Relaxed structures: Fm-3m HgF2(111) on P63mc ZnO(0001)B

3 cells of HgF2(111) on 4 of ZnO(0001)B, with [11-2] along [11-20]; the film is strained by −4.7% and −4.7% in the plane and +7.8% along its normal. The learned potential PET-MAD placed the film on the substrate, for up to three pairs of terminations. DFT then relaxed up to 6 Å on each side of the interface, with the rest of the substrate held and the rest of the film rigid, and the same atoms of each slab alone.

The interface (42 F, 21 Hg, 36 O and 36 Zn atoms), relaxed in r2SCAN+rVV10:
135
Lattice="6.4641 0 0 3.232 5.5981 0 0 0 60.48" pbc="T T F"
O 6.467 0.006 6.758
Zn 1.461 0.849 7.785
Zn 5.008 0.848 7.783
Zn 3.236 3.92 7.781
O 3.234 1.876 8.217
Zn 6.466 3.741 8.42
O 6.464 1.903 8.677
O 4.874 4.66 8.682
O 8.056 4.659 8.68
Zn 3.234 1.869 10.296
Zn 6.466 1.839 10.626
Zn 4.822 4.685 10.631
Zn 8.108 4.684 10.628
O 1.668 0.968 11.162
O 4.8 0.967 11.161
O 3.234 3.676 11.161
O 6.465 3.735 11.198
Zn 1.616 0.933 13.141
Zn 4.848 0.933 13.141
Zn 3.232 3.732 13.141
Zn 6.464 3.732 13.141
O 3.232 1.866 13.767
O 6.464 1.866 13.767
O 4.848 4.665 13.767
O 8.08 4.665 13.767
Zn 3.232 1.866 15.742
Zn 6.464 1.866 15.742
Zn 4.848 4.665 15.742
Zn 8.08 4.665 15.742
O 1.616 0.933 16.368
O 4.848 0.933 16.368
O 3.232 3.732 16.368
O 6.464 3.732 16.368
Zn 1.616 0.933 18.343
Zn 4.848 0.933 18.343
Zn 3.232 3.732 18.343
Zn 6.464 3.732 18.343
O 3.232 1.866 18.968
O 6.464 1.866 18.968
O 4.848 4.665 18.968
O 8.08 4.665 18.968
Zn 3.232 1.866 20.944
Zn 6.464 1.866 20.944
Zn 4.848 4.665 20.944
Zn 8.08 4.665 20.944
O 1.616 0.933 21.57
O 4.848 0.933 21.57
O 3.232 3.732 21.57
O 6.464 3.732 21.57
Zn 1.616 0.933 23.545
Zn 4.848 0.933 23.545
Zn 3.232 3.732 23.545
Zn 6.464 3.732 23.545
O 3.232 1.866 24.17
O 6.464 1.866 24.17
O 4.848 4.665 24.17
O 8.08 4.665 24.17
Zn 6.492 1.868 26.147
Zn 4.832 4.667 26.131
Zn 8.058 4.698 26.14
Zn 3.237 1.823 26.168
O 3.2 3.732 26.695
O 1.61 0.908 26.768
O 4.89 0.938 26.81
O 6.457 3.748 26.793
Zn 3.239 3.603 28.631
Zn 6.317 3.698 28.738
Zn 1.657 0.856 28.8
Zn 4.931 1.122 28.809
O 3.234 1.817 29.177
F 8.056 4.687 29.334
O 6.592 1.909 29.391
O 4.723 4.589 29.36
F 1.933 0.701 31.312
F 4.839 2.358 31.334
Hg 3.945 4.425 31.568
Hg 7.059 2.488 31.651
Hg 3.876 0.666 32.299
F 2.522 3.065 32.597
F 6.071 0.439 32.789
F 6.175 4.28 32.803
F 7.2 2.371 34.52
F 3.898 0.644 34.581
F 3.978 4.244 34.565
Hg 6.145 0.546 35.407
Hg 6.091 4.242 35.414
Hg 2.835 2.479 35.528
F 1.819 0.541 36.337
F 5.032 2.38 36.341
F 8.212 4.358 36.308
F 6.099 0.556 37.996
F 2.867 2.422 37.996
F 6.099 4.288 37.996
Hg 1.79 0.556 38.885
Hg 5.022 2.422 38.885
Hg 8.254 4.288 38.885
F 3.945 0.556 39.774
F 7.177 2.422 39.774
F 3.945 4.288 39.774
F 1.79 0.556 41.444
F 5.022 2.422 41.444
F 8.254 4.288 41.444
Hg 3.945 0.556 42.333
Hg 7.177 2.422 42.333
Hg 3.945 4.288 42.333
F 6.1 0.556 43.222
F 2.868 2.422 43.222
F 6.1 4.288 43.222
F 3.945 0.556 44.893
F 7.177 2.422 44.893
F 3.945 4.288 44.893
Hg 6.099 0.556 45.782
Hg 2.868 2.422 45.782
Hg 6.099 4.288 45.782
F 1.79 0.556 46.671
F 5.022 2.422 46.671
F 8.255 4.288 46.671
F 6.099 0.556 48.341
F 2.867 2.422 48.341
F 6.099 4.288 48.341
Hg 1.788 0.556 49.24
Hg 5.02 2.422 49.24
Hg 8.252 4.288 49.24
F 3.944 0.556 50.121
F 7.176 2.422 50.121
F 3.944 4.288 50.121
F 1.79 0.556 51.813
F 5.022 2.422 51.813
F 8.254 4.288 51.813
Hg 3.942 0.555 52.719
Hg 7.174 2.421 52.719
Hg 3.942 4.287 52.719
F 6.096 0.556 53.61
F 2.864 2.422 53.61
F 6.096 4.288 53.61

The strained slab of Fm-3m HgF2(111) alone (42 F and 21 Hg atoms), relaxed in r2SCAN+rVV10:
63
Lattice="6.4641 0 0 3.232 5.5981 0 0 0 35.84" pbc="T T F"
F 1.788 0.559 6.675
F 5.018 2.423 6.667
F 8.249 4.29 6.671
Hg 3.941 0.557 7.571
Hg 7.172 2.422 7.57
Hg 3.942 4.29 7.569
F 6.096 0.559 8.462
F 2.866 2.427 8.462
F 6.094 4.288 8.464
F 3.94 0.555 10.123
F 7.171 2.421 10.123
F 3.941 4.286 10.123
Hg 6.096 0.555 11.024
Hg 2.863 2.423 11.025
Hg 6.096 4.285 11.025
F 1.785 0.555 11.917
F 5.018 2.424 11.922
F 8.253 4.289 11.914
F 6.096 0.552 13.581
F 2.864 2.418 13.581
F 6.096 4.284 13.581
Hg 1.787 0.552 14.47
Hg 5.019 2.418 14.47
Hg 8.251 4.284 14.47
F 3.942 0.552 15.359
F 7.174 2.418 15.359
F 3.942 4.284 15.359
F 1.787 0.552 17.03
F 5.019 2.418 17.03
F 8.251 4.284 17.03
Hg 3.942 0.552 17.919
Hg 7.174 2.418 17.919
Hg 3.942 4.284 17.919
F 6.097 0.552 18.808
F 2.865 2.418 18.808
F 6.097 4.284 18.808
F 3.942 0.552 20.478
F 7.174 2.418 20.478
F 3.942 4.284 20.478
Hg 6.096 0.552 21.367
Hg 2.865 2.418 21.367
Hg 6.096 4.284 21.367
F 1.787 0.552 22.256
F 5.019 2.418 22.256
F 8.252 4.284 22.256
F 6.096 0.552 23.927
F 2.864 2.418 23.927
F 6.096 4.284 23.927
Hg 1.785 0.552 24.826
Hg 5.017 2.418 24.826
Hg 8.249 4.284 24.826
F 3.941 0.552 25.706
F 7.173 2.418 25.706
F 3.941 4.284 25.706
F 1.787 0.552 27.398
F 5.019 2.418 27.398
F 8.251 4.284 27.398
Hg 3.939 0.551 28.304
Hg 7.171 2.417 28.304
Hg 3.939 4.283 28.304
F 6.093 0.551 29.196
F 2.861 2.417 29.196
F 6.093 4.283 29.196

The interface (42 F, 21 Hg, 36 O and 36 Zn atoms), relaxed in r2SCAN+rVV10:
135
Lattice="6.4641 0 0 3.232 5.5981 0 0 0 60.48" pbc="T T F"
Zn 3.262 1.895 6.934
Zn 6.437 1.898 6.94
Zn 4.85 4.635 6.939
O 1.617 0.942 7.194
O 4.85 0.963 7.207
O 3.241 3.739 7.207
O 6.46 3.741 7.21
Zn 4.848 0.887 9.141
Zn 3.189 3.76 9.145
Zn 6.507 3.761 9.148
Zn 1.617 0.937 9.278
O 3.239 1.874 9.821
O 6.459 1.873 9.821
O 4.848 4.663 9.821
O 8.081 4.67 9.859
Zn 3.232 1.866 11.796
Zn 6.464 1.866 11.796
Zn 4.848 4.665 11.796
Zn 8.08 4.665 11.796
O 1.616 0.933 12.421
O 4.848 0.933 12.421
O 3.232 3.732 12.421
O 6.464 3.732 12.421
Zn 1.616 0.933 14.397
Zn 4.848 0.933 14.397
Zn 3.232 3.732 14.397
Zn 6.464 3.732 14.397
O 3.232 1.866 15.022
O 6.464 1.866 15.022
O 4.848 4.665 15.022
O 8.08 4.665 15.022
Zn 3.232 1.866 16.998
Zn 6.464 1.866 16.998
Zn 4.848 4.665 16.998
Zn 8.08 4.665 16.998
O 1.616 0.933 17.623
O 4.848 0.933 17.623
O 3.232 3.732 17.623
O 6.464 3.732 17.623
Zn 1.616 0.933 19.599
Zn 4.848 0.933 19.599
Zn 3.232 3.732 19.599
Zn 6.464 3.732 19.599
O 3.232 1.866 20.224
O 6.464 1.866 20.224
O 4.848 4.665 20.224
O 8.08 4.665 20.224
Zn 3.232 1.866 22.2
Zn 6.464 1.866 22.2
Zn 4.848 4.665 22.2
Zn 8.08 4.665 22.2
O 1.616 0.933 22.825
O 4.848 0.933 22.825
O 3.232 3.732 22.825
O 6.464 3.732 22.825
Zn 1.617 0.906 24.823
Zn 4.836 1.032 24.784
Zn 3.283 3.701 24.81
Zn 6.437 3.713 24.795
O 8.092 4.69 25.168
O 3.199 1.86 25.492
O 6.486 1.867 25.456
O 4.864 4.652 25.521
Zn 8.118 4.917 27.034
Zn 3.206 1.879 27.547
Zn 6.466 1.908 27.473
Zn 4.897 4.601 27.557
O 4.852 0.99 27.927
O 3.127 3.813 27.932
O 6.663 3.804 27.987
O 1.567 0.886 28.217
Zn 8.139 3.981 29.263
Hg 1.017 0.465 30.344
F 2.131 2.589 30.521
F 8.383 5.384 30.579
F 5.088 3.878 30.73
Hg 4.143 2.128 31.793
F 6.413 1.777 32.008
Hg 7.13 3.968 32.048
F 2.812 0.397 32.135
F 2.844 3.847 32.811
F 4.18 1.885 34.219
F 7.025 3.893 34.325
F 0.854 0.253 34.449
Hg 2.982 3.9 35.086
Hg 2.917 0.2 35.363
Hg 6.176 1.983 35.403
F 1.931 2.159 36.134
F 5.057 0.068 36.153
F 5.042 3.841 36.177
F 2.937 0.166 37.842
F 6.169 2.032 37.842
F 2.937 3.898 37.842
Hg 5.092 0.166 38.731
Hg 1.86 2.032 38.731
Hg 5.092 3.898 38.731
F 0.783 0.166 39.62
F 4.015 2.032 39.62
F 7.247 3.898 39.62
F 5.092 0.166 41.291
F 1.86 2.032 41.291
F 5.092 3.898 41.291
Hg 0.783 0.166 42.18
Hg 4.015 2.032 42.18
Hg 7.247 3.898 42.18
F 2.938 0.166 43.069
F 6.17 2.032 43.069
F 2.938 3.898 43.069
F 0.783 0.166 44.739
F 4.015 2.032 44.739
F 7.247 3.898 44.739
Hg 2.937 0.166 45.628
Hg 6.169 2.032 45.628
Hg 2.937 3.898 45.628
F 5.092 0.166 46.517
F 1.86 2.032 46.517
F 5.092 3.898 46.517
F 2.937 0.166 48.188
F 6.169 2.032 48.188
F 2.937 3.898 48.188
Hg 5.09 0.166 49.087
Hg 1.858 2.032 49.087
Hg 5.09 3.898 49.087
F 0.782 0.166 49.967
F 4.014 2.032 49.967
F 7.246 3.898 49.967
F 5.092 0.166 51.659
F 1.86 2.032 51.659
F 5.092 3.898 51.659
Hg 0.78 0.165 52.565
Hg 4.012 2.031 52.565
Hg 7.244 3.897 52.565
F 2.934 0.165 53.457
F 6.166 2.031 53.457
F 2.934 3.897 53.457
